Relaxed structures from a DFT study of interstitial B at the 90° Shockley partial in Si (Fd-3m)

They can include metastable forms and reference structures, such as a clean host or a free molecule. Learned potentials proposed many of the starting structures, and made any amorphous part.

The defect in the dipole's cell (BSi576, net moment 1 μB), relaxed in r2SCAN:
577
Lattice="18.8602 -18.9094 0.0129 21.0645 18.9094 -0.0214 0 0 15.3992" pbc="T T T"
Si 19.653 -16.149 0.021
Si 21.839 -15.351 0.021
Si 15.095 -12.976 0.008
Si 21.744 -12.995 0.014
Si 17.313 -12.189 0.014
Si 23.927 -12.169 0.012
Si 10.557 -9.866 0.011
Si 17.271 -9.826 0.011
Si 23.892 -9.831 0.007
Si 19.494 -9.045 0.01
Si 19.517 -6.685 0.011
Si 28.308 -5.978 0.011
Si 8.259 -5.89 0.009
Si 15.068 -5.89 0.004
Si 21.744 -5.899 0.008
Si 28.33 -3.654 0.002
Si 15.163 -3.524 0.004
Si 21.845 -3.54 0.008
Si 34.734 -3.536 0.042
Si 3.679 -2.763 0.023
Si 24.08 -2.755 -0.001
Si 17.435 -2.749 0.005
Si 17.738 -0.4 0.013
Si 36.648 -0.389 0.005
Si 1.096 0.398 0.039
Si 19.978 0.402 -0.002
Si 34.413 0.407 -0.005
Si 7.349 2.79 0.003
Si 20.27 2.752 0.007
Si 34.057 2.759 -0.011
Si 13.749 2.901 0.018
Si 29.439 3.339 0.034
Si 22.527 3.537 0.007
Si 15.956 3.618 0.008
Si 36.264 3.573 -0.009
Si 29.41 5.761 0.016
Si 22.629 5.896 0.004
Si 16.017 5.955 0.01
Si 31.635 6.645 -0.006
Si 18.227 6.725 0.004
Si 24.88 6.656 0.008
Si 24.902 9.027 0.003
Si 11.642 9.074 -0.009
Si 18.244 9.073 0.009
Si 27.139 9.806 0.012
Si 13.838 9.864 0.028
Si 20.455 9.856 0.001
Si 20.416 12.212 0.002
Si 27.107 12.186 0.001
Si 15.982 13.018 0.017
Si 22.629 12.992 -0.002
Si 22.533 15.351 -0.001
Si 18.064 16.16 0.009
Si 30.483 -2.79 0.074
Si 3.358 -0.402 0.086
Si 30.515 -0.449 0.114
Si 7.634 0.426 0.074
Si 13.799 12.207 0.059
Si 13.347 0.619 0.264
Si 11.136 0.62 1.257
B 31.31 0.406 1.724
Si 11.716 -3.426 1.806
Si 10.584 2.872 1.761
Si 16.34 -16.13 1.943
Si 18.541 -15.339 1.946
Si 18.434 -12.983 1.939
Si 25.032 -12.958 1.923
Si 13.947 -12.215 1.937
Si 20.639 -12.198 1.937
Si 13.915 -9.835 1.928
Si 20.596 -9.843 1.934
Si 27.189 -9.814 1.907
Si 9.437 -9.051 1.938
Si 22.802 -9.051 1.935
Si 29.406 -9.081 1.928
Si 16.149 -9.043 1.939
Si 29.388 -6.758 1.934
Si 16.17 -6.672 1.941
Si 22.817 -6.704 1.934
Si 9.435 -6.645 1.928
Si 18.414 -5.897 1.937
Si 25.03 -5.937 1.926
Si 11.685 -5.826 1.868
Si 25.096 -3.593 1.929
Si 18.511 -3.535 1.94
Si 27.316 -2.882 1.95
Si 14.051 -2.698 1.908
Si 20.761 -2.748 1.929
Si 27.669 -0.556 1.928
Si 21.045 -0.398 1.916
Si 33.216 -0.309 1.889
Si 23.323 0.379 1.866
Si 37.716 0.418 1.921
Si 30.717 2.443 1.882
Si 23.645 2.726 1.916
Si 4.086 2.76 1.936
Si 16.971 2.764 1.935
Si 25.956 3.447 1.909
Si 32.876 3.486 1.928
Si 6.237 3.608 1.906
Si 19.198 3.554 1.931
Si 12.717 3.737 1.921
Si 26.015 5.831 1.915
Si 19.301 5.91 1.928
Si 32.784 5.863 1.919
Si 12.739 6.045 1.93
Si 28.284 6.577 1.939
Si 21.529 6.697 1.925
Si 8.349 6.772 1.863
Si 14.95 6.758 1.932
Si 28.283 8.992 1.929
Si 14.947 9.089 1.94
Si 21.558 9.057 1.925
Si 23.786 9.836 1.923
Si 17.145 9.874 1.928
Si 17.099 12.222 1.927
Si 23.756 12.203 1.924
Si 19.298 13.005 1.924
Si 25.981 12.997 1.924
Si 19.196 15.357 1.92
Si 21.389 16.146 1.919
Si 21.084 18.507 1.927
Si 31.552 -5.904 2.001
Si 4.834 -3.544 1.95
Si 31.484 -3.546 2.046
Si 7.056 -2.71 1.957
Si 33.625 -2.677 1.954
Si 14.527 -0.369 2.008
Si 4.488 0.412 2.005
Si 16.743 0.409 1.959
Si 6.799 -0.342 2.11
Si 29.815 -0.106 2.811
Si 11.235 -0.341 3.463
Si 9.476 3.687 3.697
Si 26.087 -9.077 3.841
Si 12.78 -9.033 3.845
Si 12.789 -6.633 3.824
Si 34.767 -3.538 3.84
Si 10.656 -2.649 3.753
Si 24.29 -0.425 3.825
Si 36.65 -0.388 3.837
Si 26.523 0.307 3.787
Si 34.397 0.411 3.788
Si 13.69 2.788 3.826
Si 29.452 3.215 3.847
Si 22.535 3.535 3.835
Si 29.414 5.69 3.847
Si 22.639 5.899 3.841
Si 9.457 6.012 3.764
Si 31.627 6.623 3.845
Si 18.21 6.703 3.849
Si 24.892 6.662 3.83
Si 24.919 9.042 3.838
Si 18.233 9.056 3.846
Si 20.445 9.844 3.848
Si 27.161 9.835 3.84
Si 20.407 12.201 3.846
Si 27.15 12.233 3.841
Si 15.997 13.016 3.846
Si 22.618 12.983 3.845
Si 22.515 15.341 3.842
Si 18.09 16.162 3.843
Si 19.659 -16.145 3.873
Si 21.844 -15.344 3.872
Si 15.097 -12.984 3.863
Si 21.742 -12.994 3.864
Si 17.314 -12.196 3.866
Si 23.933 -12.198 3.859
Si 10.551 -9.88 3.86
Si 23.888 -9.856 3.857
Si 17.272 -9.835 3.86
Si 19.493 -9.054 3.86
Si 26.076 -6.752 3.856
Si 19.514 -6.696 3.858
Si 28.293 -6.055 3.867
Si 15.05 -5.867 3.864
Si 21.736 -5.908 3.858
Si 8.322 -5.811 3.861
Si 28.271 -3.751 3.891
Si 21.828 -3.553 3.854
Si 15.12 -3.489 3.87
Si 8.308 -3.395 3.854
Si 3.653 -2.771 3.865
Si 24.052 -2.776 3.853
Si 17.411 -2.737 3.866
Si 3.339 -0.409 3.872
Si 17.714 -0.387 3.919
Si 1.107 0.404 3.853
Si 13.431 0.43 3.9
Si 19.983 0.402 3.867
Si 27.048 2.626 3.853
Si 20.278 2.752 3.851
Si 34.056 2.759 3.862
Si 7.304 2.893 3.858
Si 15.905 3.565 3.854
Si 36.266 3.567 3.852
Si 15.995 5.919 3.854
Si 11.648 6.782 3.851
Si 11.64 9.102 3.856
Si 13.846 9.861 3.861
Si 13.818 12.195 3.876
Si 30.386 -2.85 4.05
Si 7.711 0.602 4.125
Si 29.754 -0.7 4.996
Si 9.913 0.609 5.127
Si 10.454 2.853 5.628
Si 11.704 -3.435 5.739
Si 27.512 -0.668 5.659
Si 33.459 -0.421 5.745
Si 25.907 3.494 5.745
Si 28.266 6.589 5.747
Si 8.363 6.747 5.715
Si 16.334 -16.143 5.802
Si 18.536 -15.35 5.802
Si 18.429 -12.993 5.794
Si 25.03 -12.946 5.797
Si 13.955 -12.199 5.785
Si 20.633 -12.208 5.792
Si 20.585 -9.855 5.788
Si 13.919 -9.826 5.771
Si 27.196 -9.83 5.761
Si 9.432 -9.057 5.782
Si 22.79 -9.071 5.782
Si 29.402 -9.067 5.795
Si 16.153 -9.043 5.782
Si 9.431 -6.654 5.783
Si 16.175 -6.677 5.779
Si 22.793 -6.73 5.786
Si 29.394 -6.747 5.807
Si 24.999 -5.973 5.783
Si 31.593 -5.984 5.83
Si 18.417 -5.902 5.782
Si 11.677 -5.833 5.762
Si 4.818 -3.561 5.779
Si 25.023 -3.647 5.794
Si 18.517 -3.543 5.78
Si 27.221 -2.957 5.805
Si 33.71 -2.779 5.79
Si 7.025 -2.714 5.77
Si 14.011 -2.691 5.818
Si 20.764 -2.75 5.78
Si 21.043 -0.399 5.784
Si 4.325 0.404 5.825
Si 16.585 0.416 5.845
Si 23.278 0.399 5.76
Si 37.752 0.41 5.752
Si 23.616 2.743 5.765
Si 4.09 2.769 5.785
Si 16.957 2.759 5.782
Si 19.194 3.547 5.772
Si 32.886 3.524 5.796
Si 6.245 3.628 5.802
Si 12.666 3.59 5.753
Si 12.71 5.936 5.759
Si 19.298 5.908 5.772
Si 25.994 5.862 5.758
Si 32.797 5.891 5.777
Si 14.917 6.717 5.775
Si 21.53 6.688 5.766
Si 21.556 9.049 5.769
Si 28.276 8.997 5.755
Si 14.932 9.062 5.781
Si 17.138 9.845 5.767
Si 23.786 9.823 5.764
Si 17.104 12.193 5.758
Si 23.75 12.19 5.765
Si 19.301 12.994 5.771
Si 25.973 12.982 5.763
Si 19.205 15.349 5.765
Si 21.399 16.144 5.77
Si 21.138 18.512 5.77
Si 31.581 -3.657 5.889
Si 6.532 -0.377 5.883
Si 14.263 -0.33 5.946
Si 30.668 2.66 5.869
Si 31.309 0.39 6.278
Si 9.816 -0.373 7.312
Si 10.403 -2.683 7.597
Si 26.636 0.34 7.598
Si 9.472 3.675 7.588
Si 9.448 5.997 7.641
Si 19.664 -16.149 7.726
Si 21.848 -15.348 7.724
Si 15.083 -12.992 7.716
Si 21.75 -12.991 7.716
Si 17.303 -12.2 7.718
Si 23.933 -12.163 7.714
Si 10.55 -9.866 7.713
Si 17.263 -9.835 7.713
Si 23.9 -9.822 7.71
Si 12.785 -9.051 7.696
Si 19.486 -9.052 7.713
Si 26.107 -9.043 7.687
Si 12.81 -6.665 7.674
Si 19.506 -6.692 7.713
Si 26.12 -6.705 7.703
Si 8.256 -5.889 7.705
Si 15.064 -5.892 7.705
Si 21.73 -5.906 7.711
Si 28.335 -5.942 7.727
Si 28.378 -3.599 7.738
Si 34.808 -3.624 7.694
Si 8.18 -3.515 7.698
Si 15.16 -3.525 7.705
Si 21.818 -3.547 7.715
Si 3.68 -2.768 7.721
Si 24.044 -2.762 7.712
Si 17.431 -2.749 7.706
Si 17.732 -0.398 7.713
Si 24.358 -0.413 7.66
Si 36.738 -0.405 7.686
Si 1.116 0.398 7.749
Si 19.97 0.406 7.696
Si 34.523 0.367 7.657
Si 27.015 2.687 7.662
Si 34.037 2.709 7.722
Si 7.348 2.788 7.702
Si 20.265 2.755 7.701
Si 13.751 2.9 7.715
Si 29.336 3.422 7.706
Si 22.522 3.54 7.693
Si 15.959 3.62 7.704
Si 36.246 3.554 7.711
Si 29.368 5.816 7.696
Si 22.626 5.899 7.695
Si 16.018 5.958 7.702
Si 31.614 6.642 7.695
Si 11.652 6.74 7.681
Si 18.229 6.726 7.698
Si 24.877 6.659 7.689
Si 24.899 9.029 7.693
Si 11.647 9.061 7.689
Si 18.244 9.075 7.698
Si 13.849 9.833 7.715
Si 27.139 9.799 7.686
Si 20.458 9.851 7.696
Si 13.825 12.165 7.742
Si 20.418 12.206 7.696
Si 27.105 12.182 7.688
Si 16.019 12.952 7.692
Si 22.631 12.986 7.695
Si 22.533 15.346 7.695
Si 18.107 16.139 7.696
Si 30.594 -2.845 7.846
Si 3.37 -0.405 7.791
Si 7.631 0.424 7.775
Si 13.352 0.618 7.962
Si 31.183 -0.619 8.406
Si 11.139 0.618 8.955
Si 33.361 -0.602 9.435
Si 11.716 -3.422 9.506
Si 10.586 2.869 9.46
Si 16.346 -16.143 9.645
Si 18.544 -15.343 9.647
Si 18.435 -12.986 9.639
Si 25.032 -12.963 9.624
Si 13.904 -12.253 9.636
Si 20.64 -12.197 9.637
Si 13.894 -9.861 9.628
Si 20.598 -9.842 9.633
Si 27.188 -9.825 9.607
Si 16.133 -9.06 9.639
Si 29.405 -9.104 9.625
Si 9.432 -9.04 9.636
Si 22.805 -9.045 9.634
Si 29.397 -6.788 9.632
Si 16.159 -6.684 9.641
Si 22.823 -6.695 9.632
Si 9.433 -6.637 9.627
Si 18.403 -5.905 9.639
Si 25.037 -5.916 9.625
Si 11.684 -5.821 9.568
Si 25.117 -3.566 9.626
Si 18.499 -3.54 9.643
Si 33.749 -2.898 9.642
Si 14.052 -2.694 9.609
Si 20.744 -2.749 9.636
Si 21.016 -0.395 9.627
Si 27.55 -0.441 9.571
Si 23.276 0.395 9.591
Si 37.732 0.406 9.63
Si 23.617 2.741 9.617
Si 4.089 2.756 9.638
Si 16.974 2.77 9.636
Si 32.744 3.383 9.625
Si 25.912 3.488 9.612
Si 6.238 3.604 9.607
Si 19.203 3.558 9.634
Si 12.72 3.733 9.621
Si 32.728 5.8 9.615
Si 19.301 5.917 9.629
Si 25.992 5.864 9.615
Si 12.742 6.04 9.629
Si 28.253 6.632 9.631
Si 21.532 6.695 9.626
Si 8.348 6.763 9.562
Si 14.954 6.751 9.632
Si 28.269 9.026 9.622
Si 14.954 9.08 9.641
Si 21.557 9.056 9.627
Si 23.787 9.831 9.622
Si 17.153 9.859 9.63
Si 17.113 12.201 9.633
Si 23.754 12.199 9.625
Si 19.308 12.991 9.626
Si 25.982 12.987 9.621
Si 19.208 15.341 9.624
Si 21.397 16.139 9.622
Si 21.098 18.5 9.634
Si 31.59 -6.024 9.706
Si 4.831 -3.551 9.65
Si 27.332 -2.799 9.652
Si 7.053 -2.713 9.658
Si 14.531 -0.366 9.71
Si 4.487 0.408 9.714
Si 16.748 0.413 9.664
Si 30.383 2.649 9.686
Si 31.578 -3.708 9.76
Si 6.798 -0.345 9.813
Si 29.737 0.355 9.904
Si 11.236 -0.34 11.163
Si 34.303 0.349 11.427
Si 9.477 3.682 11.396
Si 26.087 -9.076 11.537
Si 12.779 -9.026 11.543
Si 26.081 -6.751 11.547
Si 12.79 -6.627 11.523
Si 28.295 -6.053 11.546
Si 28.314 -3.749 11.55
Si 24.056 -2.759 11.545
Si 10.655 -2.647 11.454
Si 24.29 -0.405 11.532
Si 36.597 -0.408 11.504
Si 26.513 0.36 11.495
Si 34.011 2.714 11.522
Si 13.692 2.79 11.528
Si 36.232 3.54 11.532
Si 9.457 6.006 11.464
Si 31.616 6.642 11.543
Si 24.889 6.668 11.549
Si 24.916 9.046 11.547
Si 27.148 12.236 11.546
Si 18.103 16.15 11.55
Si 19.663 -16.149 11.572
Si 21.846 -15.345 11.571
Si 15.079 -13.004 11.554
Si 21.742 -12.995 11.562
Si 17.3 -12.209 11.56
Si 23.932 -12.198 11.557
Si 10.551 -9.866 11.555
Si 23.889 -9.856 11.555
Si 17.266 -9.844 11.557
Si 19.489 -9.057 11.557
Si 19.514 -6.698 11.556
Si 15.05 -5.864 11.564
Si 21.736 -5.904 11.555
Si 8.32 -5.809 11.562
Si 34.807 -3.601 11.599
Si 15.119 -3.487 11.571
Si 21.832 -3.548 11.551
Si 8.307 -3.393 11.555
Si 3.651 -2.778 11.569
Si 17.41 -2.735 11.57
Si 3.333 -0.415 11.581
Si 17.717 -0.384 11.63
Si 1.097 0.398 11.567
Si 13.432 0.432 11.602
Si 19.988 0.405 11.589
Si 26.993 2.691 11.565
Si 20.279 2.756 11.559
Si 7.305 2.889 11.558
Si 22.537 3.538 11.554
Si 29.321 3.451 11.616
Si 15.908 3.568 11.558
Si 29.361 5.835 11.582
Si 15.996 5.923 11.56
Si 22.637 5.902 11.551
Si 18.211 6.706 11.557
Si 11.649 6.772 11.55
Si 11.642 9.089 11.556
Si 18.231 9.06 11.561
Si 13.855 9.827 11.576
Si 20.446 9.842 11.555
Si 27.158 9.84 11.553
Si 13.835 12.149 11.607
Si 20.405 12.199 11.557
Si 16.013 12.969 11.57
Si 22.618 12.979 11.551
Si 22.511 15.337 11.552
Si 30.451 -2.891 11.665
Si 7.712 0.598 11.827
Si 29.866 -0.638 12.024
Si 9.914 0.609 12.828
Si 27.733 -0.633 13.218
Si 10.454 2.853 13.33
Si 11.705 -3.433 13.439
Si 33.409 -0.409 13.442
Si 8.361 6.745 13.412
Si 16.323 -16.146 13.482
Si 18.528 -15.354 13.49
Si 18.425 -12.994 13.488
Si 25.029 -12.948 13.495
Si 13.957 -12.193 13.477
Si 20.632 -12.207 13.487
Si 20.589 -9.851 13.484
Si 13.923 -9.821 13.466
Si 27.193 -9.833 13.457
Si 9.434 -9.052 13.485
Si 22.795 -9.061 13.478
Si 29.399 -9.071 13.488
Si 16.156 -9.04 13.479
Si 29.388 -6.753 13.491
Si 9.433 -6.65 13.483
Si 16.179 -6.674 13.477
Si 22.807 -6.715 13.479
Si 31.582 -5.978 13.529
Si 18.422 -5.899 13.48
Si 25.016 -5.947 13.47
Si 11.678 -5.83 13.462
Si 4.818 -3.562 13.483
Si 25.07 -3.611 13.468
Si 18.525 -3.54 13.48
Si 27.279 -2.909 13.451
Si 33.672 -2.768 13.49
Si 7.026 -2.714 13.472
Si 14.011 -2.69 13.519
Si 20.774 -2.746 13.481
Si 21.075 -0.398 13.501
Si 4.325 0.403 13.526
Si 16.583 0.417 13.55
Si 23.326 0.395 13.495
Si 31.211 0.416 13.518
Si 37.675 0.398 13.451
Si 23.626 2.744 13.487
Si 30.651 2.718 13.479
Si 4.089 2.768 13.485
Si 16.958 2.76 13.486
Si 19.194 3.548 13.48
Si 25.914 3.497 13.496
Si 32.88 3.536 13.463
Si 6.245 3.626 13.501
Si 12.666 3.591 13.455
Si 12.709 5.937 13.464
Si 19.299 5.908 13.479
Si 25.996 5.868 13.483
Si 32.801 5.9 13.461
Si 28.257 6.628 13.51
Si 14.917 6.716 13.487
Si 21.53 6.689 13.476
Si 21.557 9.05 13.476
Si 28.27 9.022 13.486
Si 14.931 9.059 13.505
Si 23.786 9.824 13.474
Si 17.135 9.851 13.49
Si 17.097 12.201 13.502
Si 23.75 12.191 13.472
Si 19.293 13 13.482
Si 25.973 12.981 13.471
Si 19.193 15.357 13.488
Si 21.39 16.146 13.48
Si 21.089 18.51 13.47
Si 31.541 -3.653 13.57
Si 6.533 -0.378 13.585
Si 14.262 -0.328 13.649
Si 9.817 -0.373 15.012
Si 10.404 -2.683 15.297
Si 26.866 0.288 15.269
Si 9.472 3.679 15.288
Si 9.448 6.002 15.341
Si 26.096 -9.055 15.382
Si 12.792 -9.047 15.394
Si 12.813 -6.663 15.372
Si 26.099 -6.723 15.394
Si 8.183 -3.516 15.399
Si 24.494 -0.419 15.363
Si 27.099 2.651 15.375
Si 11.65 6.75 15.383
